Relaxed structures: Fm-3m PbS(110) on Pnma BaI2(101)

6 cells of PbS(110) on 2 of BaI2(101), with [1-1-1] along [010]; the film is strained by +2.7% and −4.5% in the plane and +0.3% along its normal. The learned potential PET-MAD placed the film on the substrate, for up to three pairs of terminations. DFT then relaxed up to 6 Å on each side of the interface, with the rest of the substrate held and the rest of the film rigid, and the same atoms of each slab alone.

The interface (24 Ba, 48 I, 66 Pb and 66 S atoms), relaxed in r2SCAN+rVV10:
204
Lattice="10.5702 0 0 0 13.9117 0 0 0 56" pbc="T T F"
I 1.317 13.373 6.702
I 6.602 13.373 6.702
I 1.323 7.222 7.063
I 6.609 7.222 7.063
Ba 3.966 5.213 7.678
Ba 9.251 5.213 7.678
I 3.962 10.055 8.496
I 9.247 10.055 8.496
I 1.325 3.167 8.593
I 6.61 3.167 8.593
Ba 3.956 13.473 8.794
Ba 9.241 13.473 8.794
Ba 1.32 9.068 10.488
Ba 6.605 9.068 10.488
I 3.964 6.173 10.823
I 9.249 6.173 10.823
I 1.32 12.618 11.167
I 6.605 12.618 11.167
I 3.966 1.878 11.53
I 9.251 1.878 11.53
Ba 1.321 3.993 12.23
Ba 6.606 3.993 12.23
I 3.964 9.922 12.631
I 9.249 9.922 12.631
I 1.321 7.142 13.636
I 6.606 7.142 13.636
Ba 3.964 13.071 14.037
Ba 9.249 13.071 14.037
I 1.321 1.336 14.592
I 6.606 1.336 14.592
I 3.964 4.459 15.222
I 9.249 4.459 15.222
I 1.321 11.11 15.587
I 6.606 11.11 15.587
Ba 3.964 8.084 15.675
Ba 9.249 8.084 15.675
Ba 1.321 3.292 17.432
Ba 6.606 3.292 17.432
I 3.964 0.266 17.519
I 9.249 0.266 17.519
I 1.321 6.917 17.885
I 6.606 6.917 17.885
I 3.964 10.04 18.515
I 9.249 10.04 18.515
Ba 1.321 12.217 19.07
Ba 6.606 12.217 19.07
I 3.964 4.234 19.471
I 9.249 4.234 19.471
I 1.321 1.454 20.475
I 6.606 1.454 20.475
Ba 3.964 7.383 20.876
Ba 9.249 7.383 20.876
I 6.604 9.553 21.415
I 1.306 9.544 21.628
I 4.251 12.715 21.906
I 8.948 12.734 22.066
I 6.531 5.101 22.355
I 1.304 5.537 22.43
Ba 4.008 2.497 22.6
Ba 9.222 2.474 22.614
Ba 1.374 12.332 23.562
I 8.701 8.021 24.268
I 4.488 8.448 24.535
I 1.399 1.509 24.609
Ba 6.625 11.378 24.634
I 6.566 1.268 24.9
I 9.639 4.232 25.677
I 3.423 4.773 25.717
Ba 6.651 5.753 25.708
Ba 1.232 7.59 25.776
I 10.001 10.998 25.949
I 3.551 12.126 26.05
S 6.621 11.576 28.208
Pb 4.875 0.074 28.344
Pb 8.342 2.285 28.272
S 10.113 6.956 28.321
S 2.844 9.037 28.271
Pb 1.36 4.385 28.357
Pb 4.639 7.039 28.444
Pb 8.297 9.217 28.381
S 3.003 2.207 28.546
S 6.62 4.516 28.48
Pb 1.267 11.688 28.493
S 10.196 13.903 28.483
S 10.047 3.405 30.237
S 3.084 5.756 30.234
Pb 4.849 10.459 30.209
Pb 8.346 12.732 30.219
S 6.642 1.15 30.342
Pb 8.336 5.743 30.307
Pb 1.211 8.035 30.295
S 6.515 8.061 30.307
S 9.98 10.317 30.255
S 3.208 12.794 30.299
Pb 1.276 1.107 30.412
Pb 4.799 3.411 30.364
Pb 8.312 2.254 32.529
Pb 8.307 9.238 32.549
S 3.065 9.268 32.544
S 6.502 11.505 32.486
Pb 4.838 13.883 32.53
S 3.061 2.305 32.648
Pb 1.251 4.592 32.61
S 6.592 4.623 32.569
Pb 4.818 6.927 32.566
S 10.08 6.892 32.62
Pb 1.315 11.542 32.605
S 10.037 13.823 32.622
Pb 1.284 1.115 34.601
S 6.569 1.115 34.601
Pb 4.807 3.433 34.601
S 10.092 3.433 34.601
S 3.046 5.752 34.601
Pb 8.331 5.752 34.601
Pb 1.284 8.07 34.601
S 6.569 8.07 34.601
Pb 4.807 10.389 34.601
S 10.092 10.389 34.601
S 3.046 12.708 34.601
Pb 8.331 12.708 34.601
S 3.046 2.274 36.709
Pb 8.331 2.274 36.709
Pb 1.284 4.592 36.709
S 6.569 4.592 36.709
Pb 4.807 6.911 36.709
S 10.092 6.911 36.709
S 3.046 9.23 36.709
Pb 8.331 9.23 36.709
Pb 1.284 11.548 36.709
S 6.569 11.548 36.709
Pb 4.807 13.867 36.709
S 10.092 13.867 36.709
Pb 1.284 1.115 38.817
S 6.569 1.115 38.817
Pb 4.807 3.433 38.817
S 10.092 3.433 38.817
S 3.046 5.752 38.817
Pb 8.331 5.752 38.817
Pb 1.284 8.07 38.817
S 6.569 8.07 38.817
Pb 4.807 10.389 38.817
S 10.092 10.389 38.817
S 3.046 12.708 38.817
Pb 8.331 12.708 38.817
S 3.046 2.274 40.925
Pb 8.331 2.274 40.925
Pb 1.284 4.592 40.925
S 6.569 4.592 40.925
Pb 4.807 6.911 40.925
S 10.092 6.911 40.925
S 3.046 9.23 40.925
Pb 8.331 9.23 40.925
Pb 1.284 11.548 40.925
S 6.569 11.548 40.925
Pb 4.807 13.867 40.925
S 10.092 13.867 40.925
Pb 1.284 1.115 43.033
S 6.569 1.115 43.033
Pb 4.807 3.433 43.033
S 10.092 3.433 43.033
S 3.046 5.752 43.033
Pb 8.331 5.752 43.033
Pb 1.284 8.07 43.033
S 6.569 8.07 43.033
Pb 4.807 10.389 43.033
S 10.092 10.389 43.033
S 3.046 12.708 43.033
Pb 8.331 12.708 43.033
S 3.026 2.276 45.026
S 6.55 4.594 45.026
S 10.073 6.913 45.026
S 3.026 9.231 45.026
S 6.55 11.55 45.026
S 10.073 13.869 45.026
Pb 8.336 2.268 45.056
Pb 1.289 4.587 45.056
Pb 4.812 6.906 45.056
Pb 8.336 9.224 45.056
Pb 1.289 11.543 45.056
Pb 4.812 13.861 45.056
Pb 1.278 1.091 47.352
S 6.614 1.135 47.433
Pb 4.801 3.41 47.352
S 10.138 3.453 47.433
Pb 8.325 5.728 47.352
S 3.091 5.772 47.433
Pb 1.278 8.047 47.352
S 6.614 8.091 47.433
Pb 4.801 10.366 47.352
S 10.138 10.409 47.433
S 3.091 12.728 47.433
Pb 8.325 12.684 47.352
S 2.972 2.314 49.199
S 6.496 4.632 49.199
S 10.019 6.951 49.199
S 2.972 9.27 49.199
S 6.496 11.588 49.199
S 10.019 13.907 49.199
Pb 8.469 2.179 49.285
Pb 1.422 4.497 49.285
Pb 4.945 6.816 49.285
Pb 8.469 9.135 49.285
Pb 1.422 11.453 49.285
Pb 4.945 13.772 49.285

The strained slab of Fm-3m PbS(110) alone (66 Pb and 66 S atoms), relaxed in r2SCAN+rVV10:
132
Lattice="10.5702 0 0 0 13.9117 0 0 0 34.56" pbc="T T F"
Pb 8.485 2.167 6.811
Pb 1.438 4.485 6.811
Pb 4.961 6.804 6.812
Pb 8.486 9.122 6.809
Pb 1.439 11.441 6.807
Pb 4.963 13.757 6.807
S 2.968 2.301 6.901
S 6.493 4.622 6.902
S 10.018 6.941 6.898
S 2.968 9.255 6.901
S 6.492 11.575 6.899
S 10.016 13.896 6.899
S 6.627 1.125 8.664
S 10.148 3.444 8.664
Pb 8.326 5.72 8.749
S 3.103 5.761 8.665
S 6.626 8.08 8.664
S 10.151 10.4 8.663
S 3.103 12.718 8.662
Pb 8.326 12.675 8.749
Pb 1.277 1.083 8.751
Pb 4.801 3.397 8.75
Pb 1.28 8.036 8.752
Pb 4.8 10.353 8.751
Pb 8.342 2.26 11.041
Pb 1.301 4.573 11.041
Pb 4.821 6.896 11.042
Pb 8.35 9.211 11.041
Pb 1.291 11.539 11.042
Pb 4.823 13.849 11.042
S 2.982 2.311 11.073
S 6.52 4.617 11.069
S 10.033 6.951 11.071
S 2.994 9.257 11.072
S 6.507 11.589 11.07
S 10.04 13.893 11.074
Pb 1.272 1.124 13.069
S 6.557 1.124 13.069
Pb 4.795 3.443 13.069
S 10.08 3.443 13.069
S 3.033 5.761 13.069
Pb 8.319 5.761 13.069
Pb 1.272 8.08 13.069
S 6.557 8.08 13.069
Pb 4.795 10.399 13.069
S 10.08 10.399 13.069
S 3.033 12.717 13.069
Pb 8.319 12.717 13.069
S 3.033 2.284 15.177
Pb 8.319 2.284 15.177
Pb 1.272 4.602 15.177
S 6.557 4.602 15.177
Pb 4.795 6.921 15.177
S 10.08 6.921 15.177
S 3.033 9.239 15.177
Pb 8.319 9.239 15.177
Pb 1.272 11.558 15.177
S 6.557 11.558 15.177
Pb 4.795 13.877 15.177
S 10.08 13.877 15.177
Pb 1.272 1.124 17.285
S 6.557 1.124 17.285
Pb 4.795 3.443 17.285
S 10.08 3.443 17.285
S 3.033 5.761 17.285
Pb 8.319 5.761 17.285
Pb 1.272 8.08 17.285
S 6.557 8.08 17.285
Pb 4.795 10.399 17.285
S 10.08 10.399 17.285
S 3.033 12.717 17.285
Pb 8.319 12.717 17.285
S 3.033 2.284 19.393
Pb 8.319 2.284 19.393
Pb 1.272 4.602 19.393
S 6.557 4.602 19.393
Pb 4.795 6.921 19.393
S 10.08 6.921 19.393
S 3.033 9.239 19.393
Pb 8.319 9.239 19.393
Pb 1.272 11.558 19.393
S 6.557 11.558 19.393
Pb 4.795 13.877 19.393
S 10.08 13.877 19.393
Pb 1.272 1.124 21.501
S 6.557 1.124 21.501
Pb 4.795 3.443 21.501
S 10.08 3.443 21.501
S 3.033 5.761 21.501
Pb 8.319 5.761 21.501
Pb 1.272 8.08 21.501
S 6.557 8.08 21.501
Pb 4.795 10.399 21.501
S 10.08 10.399 21.501
S 3.033 12.717 21.501
Pb 8.319 12.717 21.501
S 3.014 2.285 23.494
Pb 8.323 2.278 23.524
Pb 1.277 4.597 23.524
S 6.538 4.604 23.494
Pb 4.8 6.915 23.524
S 10.061 6.923 23.494
S 3.014 9.241 23.494
Pb 8.323 9.234 23.524
Pb 1.277 11.553 23.524
S 6.538 11.56 23.494
Pb 4.8 13.871 23.524
S 10.061 13.878 23.494
Pb 1.266 1.101 25.82
Pb 4.789 3.42 25.82
Pb 8.312 5.738 25.82
Pb 1.266 8.057 25.82
Pb 4.789 10.375 25.82
Pb 8.312 12.694 25.82
S 6.602 1.145 25.901
S 10.126 3.463 25.901
S 3.079 5.782 25.901
S 6.602 8.1 25.901
S 10.126 10.419 25.901
S 3.079 12.738 25.901
S 10.007 0.005 27.667
S 2.96 2.324 27.667
S 6.484 4.642 27.667
S 10.007 6.961 27.667
S 2.96 9.279 27.667
S 6.484 11.598 27.667
Pb 8.457 2.188 27.753
Pb 1.41 4.507 27.753
Pb 4.933 6.826 27.753
Pb 8.457 9.144 27.753
Pb 1.41 11.463 27.753
Pb 4.933 13.781 27.753

The interface (24 Ba, 48 I, 66 Pb and 66 S atoms), relaxed in r2SCAN+rVV10:
204
Lattice="10.5702 0 0 0 13.9117 0 0 0 57.6" pbc="T T F"
I 4.001 1.559 6.976
I 9.286 1.559 6.976
I 1.32 6.856 8.364
I 6.605 6.856 8.364
Ba 3.965 4.605 8.537
Ba 9.25 4.605 8.537
I 3.961 10.314 9.473
I 9.246 10.314 9.473
I 1.329 2.726 9.945
I 6.614 2.726 9.945
Ba 3.949 13.816 9.936
Ba 9.234 13.816 9.936
Ba 1.319 8.965 11.432
Ba 6.604 8.965 11.432
I 3.965 5.992 11.713
I 9.25 5.992 11.713
I 1.314 12.635 11.976
I 6.599 12.635 11.976
I 3.966 1.822 12.778
I 9.251 1.822 12.778
Ba 1.321 3.993 13.272
Ba 6.606 3.993 13.272
I 3.964 9.922 13.673
I 9.249 9.922 13.673
I 1.321 7.142 14.678
I 6.606 7.142 14.678
Ba 3.964 13.071 15.079
Ba 9.249 13.071 15.079
I 1.321 1.336 15.634
I 6.606 1.336 15.634
I 3.964 4.459 16.263
I 9.249 4.459 16.263
I 1.321 11.11 16.629
I 6.606 11.11 16.629
Ba 3.964 8.084 16.716
Ba 9.249 8.084 16.716
Ba 1.321 3.292 18.474
Ba 6.606 3.292 18.474
I 3.964 0.266 18.561
I 9.249 0.266 18.561
I 1.321 6.917 18.927
I 6.606 6.917 18.927
I 3.964 10.04 19.556
I 9.249 10.04 19.556
Ba 1.321 12.217 20.111
Ba 6.606 12.217 20.111
I 3.964 4.234 20.513
I 9.249 4.234 20.513
I 1.321 1.454 21.517
I 6.606 1.454 21.517
Ba 3.964 7.383 21.918
Ba 9.249 7.383 21.918
I 1.249 9.525 22.759
I 6.671 9.581 22.79
I 9.476 12.778 22.961
I 3.617 12.812 23.077
I 6.698 5.348 23.339
Ba 9.284 2.576 23.532
I 1.185 5.217 23.455
Ba 4.011 2.618 23.716
Ba 6.558 12.489 24.639
I 3.914 7.676 25.278
I 6.86 1.658 25.683
Ba 1.196 11.956 25.733
I 1.15 1.602 25.948
Ba 1.521 5.739 26.884
I 4.351 3.992 27.016
I 8.543 5.566 26.971
I 0.388 8.901 27.021
I 4.392 11.262 27.007
I 8.618 12.051 27.159
Ba 6.565 8.401 27.315
S 4.687 7.328 29.51
Pb 9.823 0.39 29.64
Pb 2.805 2.554 29.633
Pb 6.384 4.825 29.627
S 1.135 11.98 29.586
Pb 2.707 9.65 29.653
S 4.637 0.338 29.772
S 8.085 2.59 29.789
S 1.119 4.91 29.762
Pb 9.77 7.263 29.824
S 8.016 9.462 29.792
Pb 6.255 12.03 29.763
S 4.5 3.761 31.5
S 0.988 1.447 31.632
Pb 2.847 6.122 31.586
S 1.048 8.449 31.622
Pb 6.253 8.386 31.639
S 4.52 10.734 31.587
Pb 9.902 10.803 31.565
Pb 2.803 13.083 31.583
S 8.165 13.112 31.559
Pb 6.326 1.486 31.668
Pb 9.811 3.757 31.668
S 8.031 6.067 31.668
S 1.115 4.972 33.843
S 4.568 0.288 33.94
Pb 9.868 0.313 33.859
Pb 2.784 2.631 33.858
S 8.139 2.637 33.931
Pb 6.32 4.951 33.893
S 4.563 7.228 33.942
Pb 9.837 7.282 33.879
Pb 2.784 9.592 33.868
S 8.128 9.6 33.859
S 1.033 11.867 33.867
Pb 6.314 11.902 33.902
S 1.044 1.466 35.914
Pb 6.329 1.466 35.914
S 4.567 3.785 35.914
Pb 9.852 3.785 35.914
Pb 2.805 6.103 35.914
S 8.09 6.103 35.914
S 1.044 8.422 35.914
Pb 6.329 8.422 35.914
S 4.567 10.741 35.914
Pb 9.852 10.741 35.914
Pb 2.805 13.059 35.914
S 8.09 13.059 35.914
S 4.567 0.307 38.022
Pb 9.852 0.307 38.022
Pb 2.805 2.625 38.022
S 8.09 2.625 38.022
S 1.044 4.944 38.022
Pb 6.329 4.944 38.022
S 4.567 7.263 38.022
Pb 9.852 7.263 38.022
Pb 2.805 9.581 38.022
S 8.09 9.581 38.022
S 1.044 11.9 38.022
Pb 6.329 11.9 38.022
S 1.044 1.466 40.131
Pb 6.329 1.466 40.131
S 4.567 3.785 40.131
Pb 9.852 3.785 40.131
Pb 2.805 6.103 40.131
S 8.09 6.103 40.131
S 1.044 8.422 40.131
Pb 6.329 8.422 40.131
S 4.567 10.741 40.131
Pb 9.852 10.741 40.131
Pb 2.805 13.059 40.131
S 8.09 13.059 40.131
S 4.567 0.307 42.239
Pb 9.852 0.307 42.239
Pb 2.805 2.625 42.239
S 8.09 2.625 42.239
S 1.044 4.944 42.239
Pb 6.329 4.944 42.239
S 4.567 7.263 42.239
Pb 9.852 7.263 42.239
Pb 2.805 9.581 42.239
S 8.09 9.581 42.239
S 1.044 11.9 42.239
Pb 6.329 11.9 42.239
S 1.044 1.466 44.347
Pb 6.329 1.466 44.347
S 4.567 3.785 44.347
Pb 9.852 3.785 44.347
Pb 2.805 6.103 44.347
S 8.09 6.103 44.347
S 1.044 8.422 44.347
Pb 6.329 8.422 44.347
S 4.567 10.741 44.347
Pb 9.852 10.741 44.347
Pb 2.805 13.059 44.347
S 8.09 13.059 44.347
S 4.548 0.308 46.339
S 8.071 2.627 46.339
S 1.024 4.946 46.339
S 4.548 7.264 46.339
S 8.071 9.583 46.339
S 1.024 11.902 46.339
Pb 9.857 0.301 46.37
Pb 2.81 2.62 46.37
Pb 6.334 4.939 46.37
Pb 9.857 7.257 46.37
Pb 2.81 9.576 46.37
Pb 6.334 11.894 46.37
Pb 6.322 1.443 48.665
S 1.089 1.486 48.746
S 4.612 3.805 48.746
Pb 9.846 3.761 48.665
Pb 2.799 6.08 48.665
S 8.136 6.124 48.746
S 1.089 8.442 48.746
Pb 6.322 8.399 48.665
Pb 9.846 10.717 48.665
S 4.612 10.761 48.746
Pb 2.799 13.036 48.665
S 8.136 13.079 48.746
S 4.494 0.347 50.512
S 8.017 2.665 50.512
S 0.97 4.984 50.512
S 4.494 7.303 50.512
S 8.017 9.621 50.512
S 0.97 11.94 50.512
Pb 9.99 0.212 50.598
Pb 2.943 2.53 50.598
Pb 6.467 4.849 50.598
Pb 9.99 7.168 50.598
Pb 2.943 9.486 50.598
Pb 6.467 11.805 50.598

The interface (24 Ba, 48 I, 66 Pb and 66 S atoms), relaxed in r2SCAN+rVV10:
204
Lattice="10.5702 0 0 0 13.9117 0 0 0 60.48" pbc="T T F"
I 3.968 1.032 7.601
I 9.253 1.032 7.601
Ba 1.323 0.288 9.611
Ba 6.608 0.288 9.611
I 3.955 11.387 9.948
I 9.24 11.387 9.948
I 3.954 7.244 10.741
I 9.24 7.244 10.741
Ba 1.308 9.549 11.522
Ba 6.593 9.549 11.522
I 3.964 1.849 11.686
I 9.249 1.849 11.686
I 1.321 12.805 12.868
I 6.606 12.805 12.868
Ba 3.96 4.832 13.365
Ba 9.245 4.832 13.365
I 1.317 6.976 13.832
I 6.602 6.976 13.832
I 3.964 10.147 14.431
I 9.249 10.147 14.431
I 1.321 2.886 14.797
I 6.606 2.886 14.797
Ba 3.964 13.772 14.884
Ba 9.249 13.772 14.884
Ba 1.321 8.98 16.641
Ba 6.606 8.98 16.641
I 3.964 5.954 16.729
I 9.249 5.954 16.729
I 1.321 12.605 17.095
I 6.606 12.605 17.095
I 3.964 1.816 17.724
I 9.249 1.816 17.724
Ba 1.321 3.993 18.279
Ba 6.606 3.993 18.279
I 3.964 9.922 18.68
I 9.249 9.922 18.68
I 1.321 7.142 19.684
I 6.606 7.142 19.684
Ba 3.964 13.071 20.086
Ba 9.249 13.071 20.086
I 1.321 1.336 20.641
I 6.606 1.336 20.641
I 3.964 4.459 21.27
I 9.249 4.459 21.27
I 1.321 11.11 21.636
I 6.606 11.11 21.636
Ba 3.964 8.084 21.723
Ba 9.249 8.084 21.723
Ba 1.321 3.292 23.481
Ba 6.606 3.292 23.481
I 3.964 0.266 23.568
I 9.249 0.266 23.568
I 1.271 6.983 23.926
I 6.656 6.983 23.894
I 9.257 10.095 24.594
I 3.963 10.04 24.657
Ba 1.326 12.206 25.046
Ba 6.621 12.188 25.132
I 9.215 4.266 25.491
I 3.991 4.387 25.51
I 1.401 1.405 26.353
I 6.471 1.42 26.577
Ba 9.297 7.486 26.853
Ba 3.924 7.529 27.129
I 6.634 9.673 27.756
I 1.277 9.779 27.846
I 1.322 5.463 28.387
I 6.609 5.474 28.5
Ba 4.052 2.63 28.742
Ba 9.116 2.782 28.713
I 8.327 13.319 29.363
I 1.29 1.23 29.929
S 4.628 0.988 31.574
S 8.186 3.07 31.664
Pb 6.068 12.455 31.694
S 4.461 7.697 31.873
Pb 9.498 7.887 31.851
Pb 2.443 10.133 31.892
Pb 5.969 5.522 32.012
S 7.94 10.093 32.01
Pb 9.593 0.686 32.105
Pb 2.49 3.412 32.086
S 0.861 5.524 32.127
S 0.903 12.283 32.076
Pb 6.167 2.022 33.616
S 7.886 6.609 33.714
S 0.704 8.912 33.733
S 4.263 11.191 33.736
Pb 2.667 13.606 33.744
Pb 9.649 4.298 33.824
Pb 6.104 8.968 33.8
S 7.577 13.457 33.765
S 0.979 2.056 33.875
Pb 2.608 6.711 33.929
Pb 9.588 11.252 33.914
S 4.342 4.351 34.015
S 4.509 0.784 36.038
S 7.983 3.031 36.137
Pb 2.63 3.126 36.104
S 0.928 5.402 36.116
Pb 6.114 5.438 36.147
Pb 9.65 7.755 36.125
Pb 2.637 10.119 36.099
S 1.048 12.4 36.062
Pb 6.082 12.409 36.051
Pb 9.652 0.832 36.182
S 4.489 7.708 36.175
S 7.981 10.005 36.153
S 0.887 1.938 38.143
Pb 6.173 1.938 38.143
S 4.411 4.256 38.143
Pb 9.696 4.256 38.143
Pb 2.649 6.575 38.143
S 7.934 6.575 38.143
S 0.887 8.893 38.143
Pb 6.173 8.893 38.143
S 4.411 11.212 38.143
Pb 9.696 11.212 38.143
Pb 2.649 13.531 38.143
S 7.934 13.531 38.143
S 4.411 0.778 40.251
Pb 9.696 0.778 40.251
Pb 2.649 3.097 40.251
S 7.934 3.097 40.251
S 0.887 5.415 40.251
Pb 6.173 5.415 40.251
S 4.411 7.734 40.251
Pb 9.696 7.734 40.251
Pb 2.649 10.053 40.251
S 7.934 10.053 40.251
S 0.887 12.371 40.251
Pb 6.173 12.371 40.251
S 0.887 1.938 42.359
Pb 6.173 1.938 42.359
S 4.411 4.256 42.359
Pb 9.696 4.256 42.359
Pb 2.649 6.575 42.359
S 7.934 6.575 42.359
S 0.887 8.893 42.359
Pb 6.173 8.893 42.359
S 4.411 11.212 42.359
Pb 9.696 11.212 42.359
Pb 2.649 13.531 42.359
S 7.934 13.531 42.359
S 4.411 0.778 44.468
Pb 9.696 0.778 44.468
Pb 2.649 3.097 44.468
S 7.934 3.097 44.468
S 0.887 5.415 44.468
Pb 6.173 5.415 44.468
S 4.411 7.734 44.468
Pb 9.696 7.734 44.468
Pb 2.649 10.053 44.468
S 7.934 10.053 44.468
S 0.887 12.371 44.468
Pb 6.173 12.371 44.468
S 0.887 1.938 46.576
Pb 6.173 1.938 46.576
S 4.411 4.256 46.576
Pb 9.696 4.256 46.576
Pb 2.649 6.575 46.576
S 7.934 6.575 46.576
S 0.887 8.893 46.576
Pb 6.173 8.893 46.576
S 4.411 11.212 46.576
Pb 9.696 11.212 46.576
Pb 2.649 13.531 46.576
S 7.934 13.531 46.576
S 4.392 0.78 48.568
Pb 9.701 0.773 48.598
Pb 2.654 3.091 48.598
S 7.915 3.099 48.568
S 0.868 5.417 48.568
Pb 6.178 5.41 48.598
S 4.392 7.736 48.568
Pb 9.701 7.729 48.598
Pb 2.654 10.047 48.598
S 7.915 10.055 48.568
S 0.868 12.373 48.568
Pb 6.178 12.366 48.598
Pb 6.167 1.914 50.894
Pb 9.69 4.233 50.894
Pb 2.643 6.551 50.894
Pb 6.167 8.87 50.894
Pb 9.69 11.189 50.894
Pb 2.643 13.507 50.894
S 0.933 1.958 50.975
S 4.456 4.277 50.975
S 7.98 6.595 50.975
S 0.933 8.914 50.975
S 4.456 11.232 50.975
S 7.98 13.551 50.975
S 4.338 0.818 52.741
S 7.861 3.137 52.741
S 0.814 5.455 52.741
S 4.338 7.774 52.741
S 7.861 10.093 52.741
S 0.814 12.411 52.741
Pb 9.834 0.683 52.827
Pb 2.787 3.002 52.827
Pb 6.311 5.32 52.827
Pb 9.834 7.639 52.827
Pb 2.787 9.958 52.827
Pb 6.311 12.276 52.827
